Relaxed structures from a DFT study of Tl on Al's site at the intrinsic stacking fault on (111) in AlP (F-43m)

They can include metastable forms, forms that only their symmetry keeps from distorting, and reference structures, such as a clean host or a free molecule. Many lattices were held, and may come from another functional. Learned potentials proposed many of the starting structures, and made any amorphous part.

A periodic cell with the fault and a point defect at one site (95 Al, 96 P and 1 Tl atoms), relaxed in r2SCAN:
192
Lattice="11.6084 -6.7021 0 0 13.4042 0 0 0 25.2968" pbc="T T T"
P 5.803 -3.351 2.353
P 9.675 -3.353 2.357
P 0 0 2.356
P 3.869 0 2.356
P 7.738 0 2.353
P 5.802 3.35 2.357
P 1.935 3.351 2.356
P 9.674 3.351 2.353
P 0 6.701 2.352
P 3.869 6.701 2.353
P 7.739 6.702 2.353
P 1.935 10.055 2.358
Al 7.738 -4.467 3.14
Al 1.935 -1.115 3.146
Al 5.805 -1.118 3.142
Al 9.672 -1.117 3.14
Al 0.002 2.233 3.146
Al 3.867 2.233 3.146
Al 7.74 2.235 3.14
Al 1.934 5.585 3.142
Al 5.805 5.585 3.14
Al 9.673 5.585 3.142
Al 0 8.934 3.14
Al 3.869 8.934 3.14
P 7.735 -4.466 5.507
P 1.935 -1.115 5.516
P 5.804 -1.117 5.511
P 9.669 -1.116 5.507
P 0.002 2.233 5.516
P 3.868 2.233 5.516
P 7.742 2.236 5.507
P 1.934 5.585 5.511
P 5.808 5.587 5.507
P 9.673 5.585 5.511
P 0 8.932 5.507
P 3.868 8.931 5.507
Al 9.668 -5.582 6.293
Al 7.738 -2.234 6.301
Al 11.603 -2.231 6.292
Al 1.935 1.117 6.316
Al 5.809 1.12 6.293
Al 9.674 1.117 6.297
Al 3.874 4.471 6.293
Al 7.739 4.468 6.3
Al 1.934 7.818 6.3
Al 5.804 7.819 6.297
Al 0 11.164 6.293
Al 3.87 11.163 6.293
P 7.739 -2.234 8.671
P 11.598 -2.227 8.657
P 1.935 1.117 8.692
P 5.816 1.122 8.657
P 9.673 1.117 8.665
P 3.879 4.476 8.657
P 7.739 4.468 8.671
P 11.607 4.455 8.657
P 1.935 7.819 8.671
P 5.804 7.819 8.665
P 9.661 7.824 8.657
P 3.871 11.158 8.657
Al 3.891 -0.012 9.435
Al 1.934 3.375 9.435
Al 11.587 6.69 9.434
Al 9.673 -3.351 9.465
Al 7.743 -0.001 9.465
Al 11.606 0.004 9.464
Al 9.671 3.347 9.464
Al 5.804 3.351 9.465
Al 3.871 6.706 9.464
Al 7.734 6.702 9.464
Al 5.807 10.049 9.465
Al 1.935 10.053 9.465
P 9.681 -3.355 11.845
P 4.017 -0.085 11.788
P 7.766 -0.009 11.842
P 11.604 0.028 11.842
P 5.797 3.346 11.845
P 9.652 3.333 11.842
P 1.935 3.521 11.788
P 11.461 6.617 11.787
P 3.875 6.73 11.842
P 7.713 6.692 11.842
P 5.826 10.035 11.842
P 1.935 10.062 11.845
Al 7.746 -2.238 12.638
Al 11.592 -2.196 12.64
Al 5.846 1.112 12.641
Al 9.674 1.117 12.645
Al 11.583 4.434 12.64
Al 3.886 4.507 12.641
Al 7.731 4.464 12.638
Al 1.935 7.828 12.638
Al 5.805 7.819 12.645
Al 9.632 7.814 12.64
Al 3.895 11.137 12.641
Tl 1.934 1.117 12.67
P 9.673 -5.585 15.019
P 3.871 -2.234 15.019
P 7.74 -2.234 15.017
P 5.806 1.117 15.019
P 9.674 1.118 15.022
P 0.001 4.469 15.019
P 3.87 4.469 15.019
P 7.739 4.468 15.017
P 1.935 7.82 15.017
P 5.805 7.819 15.022
P 0 11.17 15.019
P 1.936 1.118 15.224
Al 5.806 -3.351 15.808
Al 9.674 -3.351 15.808
Al 7.741 -0.001 15.809
Al 5.805 3.352 15.808
Al 9.673 3.351 15.809
Al 0.001 6.704 15.808
Al 3.869 6.704 15.809
Al 7.739 6.701 15.809
Al 1.935 10.053 15.808
Al 3.897 -0.015 15.851
Al 1.935 3.383 15.851
Al 11.582 6.687 15.85
P 5.807 -3.351 18.179
P 9.675 -3.351 18.177
P 3.885 -0.009 18.213
P 7.741 -0.002 18.179
P 1.935 3.369 18.213
P 5.804 3.351 18.177
P 9.671 3.351 18.179
P 0.002 6.705 18.179
P 3.868 6.705 18.179
P 7.738 6.7 18.179
P 11.594 6.694 18.212
P 1.935 10.054 18.177
Al 7.741 -4.47 18.966
Al 11.606 -4.466 18.976
Al 5.817 -1.124 18.987
Al 9.677 -1.117 18.966
Al 3.873 2.236 18.976
Al 7.738 2.232 18.967
Al 1.935 5.6 18.987
Al 5.802 5.585 18.966
Al 9.662 5.578 18.987
Al -0.001 8.939 18.966
Al 3.871 8.939 18.967
Al 1.935 12.284 18.976
P 7.74 -4.469 21.336
P 1.935 -1.118 21.344
P 9.675 -1.117 21.336
P -0.001 2.235 21.343
P 3.871 2.235 21.343
P 7.738 2.233 21.336
P 5.803 5.585 21.336
P 0 8.938 21.336
P 3.87 8.937 21.336
P 5.811 -1.121 21.352
P 1.935 5.592 21.352
P 9.668 5.581 21.351
Al 9.673 -5.586 22.129
Al 3.871 -2.235 22.129
Al 7.745 -2.238 22.131
Al 1.935 1.117 22.128
Al 5.806 1.116 22.129
Al 9.674 1.117 22.123
Al 0 4.469 22.129
Al 3.87 4.469 22.129
Al 7.733 4.465 22.131
Al 1.935 7.826 22.131
Al 5.804 7.819 22.123
Al -0.001 11.17 22.129
P 9.673 -5.586 24.497
P 3.869 -2.234 24.497
P 7.742 -2.236 24.498
P 1.935 1.117 24.496
P 5.804 1.117 24.497
P 9.673 1.117 24.492
P 0 4.468 24.497
P 3.869 4.468 24.497
P 7.736 4.466 24.498
P 1.935 7.823 24.498
P 5.804 7.819 24.492
P 0 11.17 24.497
Al 5.805 -3.352 25.281
Al 9.676 -3.353 25.286
Al 0 0 25.284
Al 3.869 0 25.284
Al 7.74 0 25.282
Al 5.802 3.35 25.286
Al 1.935 3.351 25.284
Al 9.673 3.351 25.282
Al 0 6.702 25.281
Al 3.869 6.702 25.281
Al 7.738 6.702 25.281
Al 1.935 10.055 25.286

A periodic cell with the fault and a point defect at one site (95 Al, 96 P and 1 Tl atoms), relaxed in r2SCAN:
192
Lattice="11.6084 -6.7021 0 0 13.4042 0 0 0 25.2968" pbc="T T T"
P 5.796 -3.346 2.346
P 5.813 3.356 2.346
P 0 6.692 2.346
P 9.673 -3.353 2.352
P 0 0 2.355
P 3.869 0.001 2.352
P 7.739 -0.001 2.356
P 1.936 3.35 2.352
P 9.675 3.351 2.352
P 3.87 6.702 2.356
P 7.74 6.703 2.352
P 1.933 10.053 2.352
Al 7.729 -4.462 3.127
Al 1.935 -1.117 3.143
Al 5.802 -1.115 3.142
Al 9.673 -1.121 3.142
Al 0.001 2.234 3.143
Al 3.88 2.24 3.127
Al 7.742 2.235 3.142
Al 1.936 5.582 3.142
Al 5.807 5.587 3.142
Al 9.673 5.585 3.143
Al 0 8.924 3.127
Al 3.866 8.937 3.142
P 7.719 -4.457 5.489
P 1.934 -1.117 5.514
P 5.8 -1.114 5.513
P 9.673 -1.123 5.513
P 0 2.233 5.514
P 3.89 2.246 5.489
P 7.745 2.236 5.513
P 1.936 5.579 5.512
P 5.809 5.589 5.513
P 9.675 5.585 5.514
P 0 8.913 5.489
P 3.864 8.938 5.513
Al 9.651 -5.572 6.267
Al 3.868 -2.233 6.306
Al 7.733 -2.231 6.3
Al 1.958 1.13 6.267
Al 5.81 1.12 6.3
Al 9.674 1.11 6.3
Al 0.001 4.466 6.305
Al 3.876 4.471 6.3
Al 7.741 4.469 6.306
Al 1.935 7.812 6.3
Al 5.799 7.822 6.3
Al 0 11.143 6.267
P 9.523 -5.498 8.612
P 2.087 1.205 8.612
P 0 10.995 8.612
P 3.863 -2.23 8.677
P 7.717 -2.218 8.671
P 5.831 1.128 8.671
P 9.671 1.089 8.671
P 0.001 4.46 8.677
P 3.893 4.485 8.671
P 7.747 4.472 8.678
P 1.938 7.791 8.671
P 5.779 7.83 8.671
Al 5.796 -3.346 9.473
Al 9.649 -3.316 9.472
Tl 0.001 0 9.469
Al 3.913 0.005 9.472
Al 7.74 0 9.471
Al 9.657 3.311 9.472
Al 1.961 3.386 9.472
Al 5.813 3.356 9.473
Al 0.001 6.692 9.472
Al 3.87 6.702 9.471
Al 7.697 6.707 9.472
Al 1.952 10.014 9.472
P 9.674 -3.352 11.849
P 3.869 0 11.85
P 7.74 0 11.849
P 1.935 3.351 11.85
P 9.675 3.351 11.85
P 3.87 6.702 11.849
P 7.74 6.702 11.849
P 1.935 10.053 11.85
P 5.804 -3.351 11.85
P 5.805 3.351 11.85
P 0 6.701 11.85
P 0.001 0 12.03
Al 3.869 -2.234 12.647
Al 7.74 -2.233 12.644
Al 5.805 1.116 12.644
Al 9.673 1.117 12.644
Al 0.001 4.468 12.647
Al 3.87 4.469 12.644
Al 7.74 4.468 12.647
Al 1.936 7.819 12.644
Al 5.804 7.818 12.644
Al 9.652 -5.573 12.683
Al 1.957 1.13 12.683
Al 0 11.145 12.683
P 3.868 -2.233 15.024
P 7.738 -2.233 15.021
P 5.807 1.118 15.021
P 9.674 1.115 15.021
P 0.001 4.466 15.024
P 3.872 4.469 15.021
P 7.741 4.469 15.024
P 1.936 7.817 15.021
P 5.803 7.82 15.021
P 9.662 -5.578 15.052
P 1.948 1.124 15.052
P 0.001 11.156 15.052
Al 5.804 -3.351 15.809
Al 9.671 -3.343 15.821
Al 0.001 0 15.809
Al 3.879 -0.001 15.822
Al 7.74 0 15.808
Al 9.669 3.344 15.822
Al 1.939 3.359 15.822
Al 5.806 3.351 15.809
Al 0.001 6.701 15.809
Al 3.87 6.702 15.808
Al 7.731 6.701 15.821
Al 1.941 10.046 15.822
P 5.806 -3.352 18.178
P 9.674 -3.347 18.187
P 0 0 18.179
P 3.874 -0.002 18.187
P 7.739 0 18.178
P 9.671 3.349 18.187
P 1.936 3.355 18.187
P 5.804 3.35 18.178
P 0 6.703 18.178
P 3.87 6.702 18.178
P 7.736 6.7 18.187
P 1.938 10.051 18.187
Al 7.739 -4.468 18.97
Al 1.935 -1.117 18.968
Al 5.808 -1.119 18.97
Al 9.674 -1.114 18.97
Al 0.001 2.234 18.968
Al 3.87 2.234 18.97
Al 7.736 2.232 18.97
Al 1.935 5.589 18.97
Al 5.801 5.583 18.97
Al 9.674 5.585 18.968
Al 0 8.935 18.969
Al 3.873 8.934 18.97
P 7.739 -4.468 21.338
P 1.934 -1.117 21.336
P 5.806 -1.118 21.338
P 9.674 -1.116 21.338
P 0 2.233 21.336
P 3.87 2.234 21.338
P 7.738 2.233 21.338
P 1.935 5.587 21.338
P 5.803 5.584 21.338
P 9.674 5.585 21.336
P 0 8.936 21.338
P 3.871 8.935 21.338
Al 9.674 -5.586 22.124
Al 3.869 -2.234 22.121
Al 7.74 -2.234 22.126
Al 1.935 1.117 22.124
Al 5.804 1.116 22.126
Al 9.673 1.117 22.126
Al 0 4.468 22.121
Al 3.869 4.468 22.126
Al 7.739 4.468 22.121
Al 1.935 7.82 22.126
Al 5.805 7.818 22.126
Al 0 11.171 22.124
P 9.674 -5.586 24.493
P 3.867 -2.233 24.488
P 7.739 -2.234 24.494
P 1.935 1.117 24.493
P 5.804 1.116 24.494
P 9.673 1.117 24.494
P 0 4.465 24.488
P 3.87 4.468 24.494
P 7.741 4.469 24.489
P 1.935 7.819 24.494
P 5.804 7.819 24.494
P 0 11.17 24.493
Al 9.675 -3.352 25.28
Al 5.801 -3.349 25.276
Al 0 0 25.282
Al 3.869 -0.001 25.28
Al 7.739 0 25.283
Al 1.934 3.351 25.28
Al 5.808 3.353 25.276
Al 9.674 3.351 25.28
Al 0 6.698 25.276
Al 3.869 6.702 25.283
Al 7.74 6.701 25.28
Al 1.935 10.054 25.28

A periodic cell with the fault and a point defect at one site (95 Al, 96 P and 1 Tl atoms), relaxed in r2SCAN:
192
Lattice="11.6084 -6.7021 0 0 13.4042 0 0 0 25.2968" pbc="T T T"
P 5.808 -3.353 2.361
P 9.674 -3.351 2.361
P 0 0 2.359
P 3.87 0 2.36
P 7.739 0 2.354
P 5.802 3.349 2.361
P 1.935 3.351 2.36
P 9.674 3.351 2.36
P 0 6.706 2.361
P 3.87 6.702 2.354
P 7.739 6.702 2.361
P 1.935 10.053 2.36
Al 1.935 -1.117 3.147
Al 5.806 -1.117 3.144
Al 9.674 -1.116 3.144
Al 0.001 2.234 3.147
Al 3.868 2.233 3.15
Al 7.739 2.233 3.144
Al 1.936 5.586 3.144
Al 5.803 5.585 3.144
Al 9.674 5.585 3.147
Al 0.001 8.938 3.15
Al 3.87 8.935 3.144
Al 7.741 -4.469 3.15
P 7.741 -4.47 5.518
P 1.935 -1.117 5.516
P 5.805 -1.116 5.512
P 9.673 -1.118 5.511
P 0 2.233 5.516
P 3.868 2.233 5.518
P 7.74 2.233 5.512
P 1.936 5.585 5.511
P 5.804 5.586 5.512
P 9.674 5.585 5.517
P 0.001 8.938 5.518
P 3.869 8.935 5.511
Al 9.676 -5.586 6.307
Al 3.871 -2.235 6.298
Al 7.738 -2.234 6.3
Al 1.934 1.116 6.307
Al 5.806 1.117 6.3
Al 9.674 1.115 6.3
Al 0.001 4.47 6.298
Al 3.871 4.468 6.3
Al 7.738 4.467 6.298
Al 1.935 7.818 6.3
Al 5.804 7.82 6.3
Al 0.001 11.172 6.307
P 9.675 -5.586 8.677
P 3.872 -2.236 8.664
P 7.737 -2.233 8.667
P 1.934 1.116 8.677
P 5.807 1.118 8.667
P 9.674 1.114 8.667
P 0 4.47 8.664
P 3.873 4.469 8.667
P 7.737 4.466 8.664
P 1.935 7.816 8.667
P 5.802 7.82 8.667
P 0 11.171 8.677
Al 5.805 -3.351 9.465
Al 9.674 -3.345 9.457
Al 0.001 0 9.482
Al 3.876 -0.003 9.457
Al 7.739 0 9.463
Al 9.669 3.347 9.457
Al 1.936 3.357 9.457
Al 5.805 3.35 9.465
Al 0.001 6.702 9.465
Al 3.87 6.702 9.463
Al 7.734 6.699 9.457
Al 1.94 10.049 9.457
P 5.806 -3.352 11.842
P 9.673 -3.338 11.829
P 3.882 -0.006 11.828
P 7.739 -0.001 11.838
P 5.803 3.35 11.842
P 9.663 3.343 11.829
P 1.936 3.364 11.828
P 0 6.703 11.842
P 3.87 6.702 11.838
P 7.727 6.696 11.829
P 1.946 10.045 11.828
P 0.001 0 11.866
Al 9.652 -5.573 12.604
Al 3.871 -2.235 12.633
Al 7.737 -2.231 12.635
Al 1.957 1.13 12.604
Al 5.809 1.116 12.635
Al 9.672 1.113 12.635
Al 0.001 4.469 12.633
Al 3.872 4.471 12.635
Al 7.738 4.467 12.634
Al 1.937 7.815 12.635
Al 5.8 7.819 12.635
Al 0 11.144 12.604
P 9.527 -5.5 14.958
P 3.864 -2.231 15.013
P 7.72 -2.217 15.013
P 5.83 1.124 15.013
P 9.669 1.091 15.013
P 2.082 1.202 14.957
P 0.001 4.462 15.012
P 3.889 4.485 15.013
P 7.744 4.471 15.013
P 1.941 7.793 15.013
P 5.78 7.827 15.013
P 0 11 14.957
Al 5.798 -3.348 15.803
Al 9.653 -3.316 15.805
Tl 0.001 0 15.834
Al 3.911 0.001 15.805
Al 7.74 0 15.81
Al 9.654 3.315 15.805
Al 1.957 3.386 15.805
Al 5.81 3.354 15.803
Al 0.001 6.695 15.803
Al 3.87 6.702 15.81
Al 7.698 6.703 15.806
Al 1.955 10.017 15.805
P 5.803 -3.351 18.175
P 9.675 -3.351 18.177
P 3.87 -0.001 18.177
P 7.739 0 18.181
P 1.935 3.352 18.177
P 5.806 3.352 18.175
P 9.673 3.351 18.177
P 0 6.701 18.174
P 3.87 6.702 18.181
P 7.739 6.701 18.178
P 1.936 10.053 18.177
P 0 0 18.384
Al 7.738 -4.468 18.965
Al 1.961 -1.132 19.011
Al 5.805 -1.118 18.969
Al 9.675 -1.116 18.969
Al 3.871 2.235 18.965
Al 7.739 2.234 18.969
Al 0.001 2.265 19.011
Al 1.935 5.586 18.969
Al 5.804 5.584 18.969
Al 9.648 5.57 19.012
Al 0 8.935 18.965
Al 3.871 8.936 18.969
P 7.74 -4.469 21.336
P 5.806 -1.119 21.34
P 9.675 -1.115 21.34
P 3.869 2.234 21.335
P 7.737 2.234 21.34
P 1.934 5.587 21.339
P 5.804 5.583 21.34
P 0 8.937 21.336
P 3.873 8.936 21.34
P 1.95 -1.125 21.373
P 0 2.251 21.374
P 9.659 5.577 21.374
Al 9.671 -5.583 22.136
Al 3.882 -2.241 22.147
Al 7.742 -2.234 22.126
Al 1.938 1.119 22.136
Al 5.803 1.115 22.126
Al 9.673 1.119 22.126
Al 0.001 4.483 22.148
Al 3.868 4.468 22.126
Al 7.727 4.461 22.148
Al 1.936 7.821 22.126
Al 5.806 7.817 22.126
Al 0.001 11.167 22.136
P 9.672 -5.584 24.504
P 3.876 -2.238 24.512
P 7.741 -2.235 24.496
P 1.937 1.118 24.503
P 5.803 1.116 24.495
P 9.674 1.118 24.495
P 0 4.475 24.512
P 3.868 4.467 24.495
P 7.733 4.464 24.512
P 1.935 7.821 24.495
P 5.806 7.818 24.496
P 0 11.169 24.503
Al 5.811 -3.355 25.291
Al 9.674 -3.35 25.289
Al 0.001 0 25.287
Al 3.871 0 25.289
Al 7.739 0 25.282
Al 5.798 3.347 25.291
Al 1.936 3.352 25.289
Al 9.673 3.35 25.289
Al 0.001 6.709 25.291
Al 3.87 6.702 25.282
Al 7.738 6.701 25.289
Al 1.936 10.052 25.289

A periodic cell with the fault and a point defect at one site (95 Al, 96 P and 1 Tl atoms), relaxed in r2SCAN:
192
Lattice="11.6084 -6.7021 0 0 13.4042 0 0 0 25.2968" pbc="T T T"
P 9.654 -3.34 2.328
P 5.825 3.363 2.328
P 1.935 10.03 2.328
P 5.799 -3.349 2.352
P 0.001 0 2.353
P 3.869 0.001 2.353
P 7.735 0.004 2.352
P 1.935 3.35 2.354
P 9.679 3.353 2.352
P -0.001 6.696 2.352
P 3.871 6.697 2.352
P 7.743 6.706 2.352
Al 7.734 -4.465 3.14
Al 11.585 -4.455 3.107
Al 5.803 -1.116 3.144
Al 9.668 -1.114 3.14
Al 3.894 2.248 3.107
Al 7.744 2.237 3.14
Al 1.935 5.583 3.144
Al 5.81 5.589 3.14
Al 9.675 5.586 3.144
Al 0 8.93 3.14
Al 3.87 8.93 3.14
Al 1.935 12.26 3.107
P 11.457 -4.381 5.453
P 5.799 -1.113 5.517
P 9.652 -1.101 5.511
P 7.764 2.245 5.512
P 11.605 2.207 5.512
P 4.02 2.322 5.453
P 1.935 5.579 5.516
P 5.826 5.602 5.512
P 9.679 5.588 5.516
P 3.873 8.91 5.512
P 7.714 8.947 5.512
P 1.935 12.113 5.453
Al 7.732 -2.23 6.308
Al 11.585 -2.199 6.307
Tl 1.935 1.117 6.303
Al 5.847 1.12 6.307
Al 9.674 1.117 6.307
Al 11.589 4.43 6.307
Al 3.893 4.504 6.307
Al 7.746 4.472 6.307
Al 1.935 7.811 6.307
Al 5.804 7.82 6.307
Al 9.631 7.821 6.307
Al 3.889 11.133 6.307
P 9.674 -5.584 8.679
P 3.869 -2.233 8.679
P 7.738 -2.232 8.679
P 5.803 1.118 8.678
P 9.674 1.118 8.678
P 0 4.468 8.678
P 3.869 4.468 8.679
P 7.74 4.469 8.678
P 1.935 7.818 8.679
P 5.804 7.82 8.678
P 0.001 11.171 8.679
P 1.935 1.118 8.86
Al 5.803 -3.351 9.475
Al 9.672 -3.35 9.476
Al 3.891 -0.012 9.513
Al 7.739 0.002 9.475
Al 11.607 0 9.474
Al 1.935 3.377 9.513
Al 5.805 3.353 9.476
Al 9.675 3.351 9.475
Al 3.871 6.702 9.475
Al 7.739 6.704 9.475
Al 11.587 6.69 9.513
Al 1.935 10.052 9.476
P 5.805 -3.351 11.852
P 9.675 -3.351 11.854
P 3.882 -0.007 11.882
P 7.74 0 11.852
P 1.934 3.367 11.883
P 5.803 3.351 11.854
P 9.673 3.351 11.851
P 0 6.704 11.852
P 3.87 6.704 11.852
P 7.738 6.702 11.852
P 11.596 6.695 11.882
P 1.935 10.055 11.854
Al 7.74 -2.233 12.645
Al 1.935 1.118 12.645
Al 9.674 1.118 12.644
Al 7.738 4.468 12.645
Al 1.935 7.821 12.645
Al 5.804 7.82 12.644
Al 11.602 -2.227 12.658
Al 5.812 1.12 12.658
Al 3.875 4.475 12.658
Al 11.606 4.461 12.658
Al 9.665 7.822 12.658
Al 3.872 11.163 12.658
P 9.67 -5.582 15.031
P 7.738 -2.232 15.022
P 11.605 -2.232 15.031
P 1.935 1.118 15.021
P 5.807 1.12 15.031
P 9.674 1.118 15.02
P 3.873 4.47 15.031
P 7.74 4.47 15.021
P 1.935 7.819 15.022
P 5.804 7.82 15.02
P 0.001 11.167 15.031
P 3.869 11.167 15.031
Al 5.806 -3.352 15.81
Al 9.67 -3.348 15.815
Al 0 0.001 15.808
Al 3.869 0.001 15.808
Al 7.741 0.001 15.81
Al 1.935 3.352 15.808
Al 5.808 3.354 15.815
Al 9.672 3.35 15.811
Al -0.001 6.705 15.81
Al 3.871 6.705 15.811
Al 7.737 6.703 15.811
Al 1.935 10.05 15.815
P 5.805 -3.352 18.178
P 9.673 -3.35 18.182
P 0.001 0.001 18.176
P 3.869 0.001 18.175
P 7.74 0 18.178
P 1.935 3.351 18.175
P 5.805 3.352 18.182
P 9.673 3.351 18.178
P 0 6.704 18.178
P 3.87 6.704 18.178
P 7.738 6.702 18.178
P 1.935 10.053 18.182
Al 7.739 -4.469 18.967
Al 1.935 -1.116 18.964
Al 5.804 -1.116 18.961
Al 9.675 -1.116 18.967
Al 0.001 2.234 18.964
Al 3.869 2.234 18.964
Al 7.74 2.234 18.967
Al 1.935 5.585 18.961
Al 5.804 5.586 18.967
Al 9.674 5.586 18.961
Al -0.001 8.937 18.967
Al 3.871 8.937 18.967
P 7.739 -4.468 21.335
P 1.935 -1.116 21.333
P 5.803 -1.116 21.328
P 9.674 -1.116 21.335
P 0.001 2.234 21.333
P 3.869 2.234 21.333
P 7.74 2.234 21.335
P 1.935 5.583 21.328
P 5.804 5.586 21.335
P 9.676 5.586 21.329
P 0 8.936 21.335
P 3.87 8.936 21.335
Al 9.675 -5.586 22.119
Al 3.87 -2.233 22.119
Al 7.736 -2.232 22.116
Al 1.935 1.117 22.122
Al 5.804 1.117 22.119
Al 9.674 1.117 22.123
Al 0.001 4.468 22.119
Al 3.869 4.468 22.119
Al 7.743 4.47 22.116
Al 1.935 7.815 22.116
Al 5.805 7.819 22.124
Al 0 11.171 22.119
P 9.675 -5.584 24.488
P 3.868 -2.234 24.488
P 7.731 -2.229 24.482
P 1.935 1.117 24.491
P 5.804 1.118 24.488
P 9.674 1.117 24.493
P 0 4.466 24.488
P 3.87 4.467 24.488
P 7.748 4.473 24.482
P 1.935 7.809 24.482
P 5.805 7.819 24.493
P 0.002 11.17 24.488
Al 5.802 -3.35 25.279
Al 9.664 -3.346 25.263
Al 0 0 25.279
Al 3.87 0 25.279
Al 7.737 0.002 25.278
Al 1.935 3.351 25.279
Al 5.814 3.357 25.263
Al 9.677 3.352 25.278
Al 0 6.699 25.278
Al 3.87 6.699 25.279
Al 7.742 6.704 25.279
Al 1.935 10.042 25.263

A periodic cell with the fault and a point defect at one site (95 Al, 96 P and 1 Tl atoms), relaxed in r2SCAN:
192
Lattice="11.6084 -6.7021 0 0 13.4042 0 0 0 25.2968" pbc="T T T"
Al 3.893 -0.013 0.031
Al 1.935 3.378 0.031
Al 11.585 6.689 0.03
P 5.807 -3.351 2.362
P 9.674 -3.352 2.359
P 3.884 -0.008 2.394
P 7.741 -0.002 2.362
P 1.935 3.367 2.393
P 5.804 3.351 2.359
P 9.672 3.351 2.362
P 0.001 6.704 2.361
P 3.869 6.704 2.361
P 7.738 6.7 2.362
P 11.595 6.694 2.393
P 1.935 10.054 2.359
Al 7.74 -4.47 3.149
Al 9.676 -1.117 3.149
Al 7.738 2.232 3.149
Al 5.803 5.585 3.149
Al 0 8.938 3.149
Al 3.871 8.938 3.149
Al 11.606 -4.467 3.157
Al 5.816 -1.124 3.168
Al 3.873 2.236 3.157
Al 1.935 5.598 3.168
Al 9.663 5.578 3.168
Al 1.935 12.284 3.157
P 7.741 -4.469 5.519
P 1.936 -1.119 5.525
P 5.811 -1.121 5.533
P 9.676 -1.118 5.518
P 0 2.235 5.525
P 3.872 2.235 5.525
P 7.739 2.233 5.519
P 1.936 5.591 5.533
P 5.804 5.584 5.518
P 9.669 5.581 5.533
P 0.001 8.937 5.518
P 3.87 8.937 5.518
Al 9.674 -5.586 6.311
Al 3.872 -2.235 6.311
Al 7.745 -2.237 6.313
Al 1.936 1.117 6.309
Al 5.807 1.116 6.311
Al 9.675 1.117 6.305
Al 0.001 4.469 6.31
Al 3.871 4.469 6.31
Al 7.735 4.465 6.313
Al 1.936 7.825 6.312
Al 5.805 7.819 6.305
Al 0 11.169 6.311
P 9.675 -5.585 8.678
P 3.871 -2.235 8.678
P 7.743 -2.236 8.68
P 1.936 1.117 8.677
P 5.806 1.117 8.678
P 9.675 1.117 8.673
P 0.001 4.468 8.678
P 3.871 4.468 8.678
P 7.738 4.466 8.68
P 1.936 7.822 8.679
P 5.806 7.819 8.673
P 0.001 11.17 8.678
Al 5.806 -3.352 9.469
Al 9.676 -3.352 9.473
Al 0.002 0 9.471
Al 3.871 0 9.47
Al 7.742 0 9.469
Al 9.675 3.35 9.469
Al 1.936 3.351 9.47
Al 5.804 3.35 9.473
Al 0.001 6.703 9.469
Al 3.872 6.702 9.469
Al 7.739 6.702 9.469
Al 1.936 10.054 9.473
P 5.804 -3.352 11.843
P 9.675 -3.351 11.848
P 0.002 0 11.846
P 3.87 0 11.846
P 7.741 0.001 11.843
P 9.676 3.35 11.843
P 1.936 3.35 11.845
P 5.805 3.351 11.848
P 0 6.702 11.843
P 3.872 6.702 11.843
P 7.739 6.704 11.844
P 1.936 10.053 11.848
Al 9.675 -5.586 12.637
Al 3.871 -2.234 12.637
Al 7.737 -2.233 12.633
Al 1.936 1.117 12.639
Al 5.806 1.116 12.637
Al 9.675 1.117 12.638
Al 0.002 4.468 12.637
Al 3.87 4.468 12.637
Al 7.743 4.469 12.633
Al 1.936 7.816 12.632
Al 5.805 7.819 12.639
Al 0 11.17 12.637
P 9.675 -5.584 15.012
P 3.869 -2.234 15.012
P 7.731 -2.229 15.006
P 1.936 1.117 15.015
P 5.804 1.118 15.012
P 9.674 1.117 15.015
P 0 4.467 15.012
P 3.871 4.467 15.012
P 7.748 4.473 15.006
P 1.935 7.81 15.005
P 5.805 7.819 15.015
P 0.002 11.17 15.012
Al 5.802 -3.35 15.8
Al 9.665 -3.345 15.786
Al 0.001 0 15.802
Al 3.871 0 15.802
Al 7.738 0.002 15.8
Al 1.936 3.352 15.802
Al 5.815 3.357 15.786
Al 9.677 3.352 15.8
Al 0 6.699 15.8
Al 3.871 6.7 15.8
Al 7.741 6.704 15.8
Al 1.935 10.042 15.786
P 9.653 -3.34 18.147
P 5.824 3.363 18.148
P 1.934 10.031 18.147
P 5.799 -3.349 18.17
P 0.001 0.001 18.172
P 3.868 0.001 18.173
P 7.735 0.004 18.17
P 11.607 -0.005 18.17
P 1.935 3.35 18.172
P 9.678 3.353 18.17
P 3.87 6.698 18.17
P 7.743 6.706 18.17
Al 11.585 -4.454 18.927
Al 3.893 2.248 18.928
Al 1.935 12.261 18.928
Al 7.733 -4.465 18.959
Al 5.803 -1.116 18.962
Al 9.668 -1.114 18.958
Al 7.744 2.237 18.958
Al 1.934 5.584 18.962
Al 5.809 5.589 18.958
Al 9.675 5.586 18.962
Al 0 8.93 18.958
Al 3.869 8.93 18.958
P 11.458 -4.381 21.273
P 5.798 -1.113 21.334
P 9.651 -1.1 21.33
P 7.764 2.244 21.33
P 11.604 2.207 21.33
P 4.018 2.321 21.273
P 1.934 5.579 21.334
P 5.825 5.603 21.33
P 9.679 5.588 21.334
P 3.872 8.909 21.33
P 7.713 8.946 21.33
P 1.934 12.114 21.273
Al 7.731 -2.23 22.124
Al 11.585 -2.198 22.124
Tl 1.934 1.117 22.13
Al 5.846 1.12 22.124
Al 9.673 1.117 22.126
Al 11.588 4.43 22.125
Al 3.892 4.504 22.124
Al 7.745 4.472 22.124
Al 1.934 7.811 22.124
Al 5.803 7.82 22.126
Al 9.631 7.822 22.124
Al 3.888 11.133 22.125
P 9.673 -5.585 24.497
P 3.869 -2.233 24.497
P 7.738 -2.233 24.496
P 5.804 1.117 24.496
P 9.673 1.117 24.498
P 0 4.468 24.496
P 3.869 4.468 24.496
P 7.74 4.469 24.496
P 1.934 7.818 24.496
P 5.804 7.819 24.498
P 0 11.171 24.497
P 1.935 1.118 24.688
Al 5.804 -3.351 25.288
Al 9.673 -3.351 25.285
Al 7.739 0 25.288
Al 5.805 3.352 25.285
Al 9.674 3.351 25.288
Al 0 6.702 25.288
Al 3.869 6.703 25.288
Al 7.738 6.702 25.288
Al 1.935 10.052 25.285
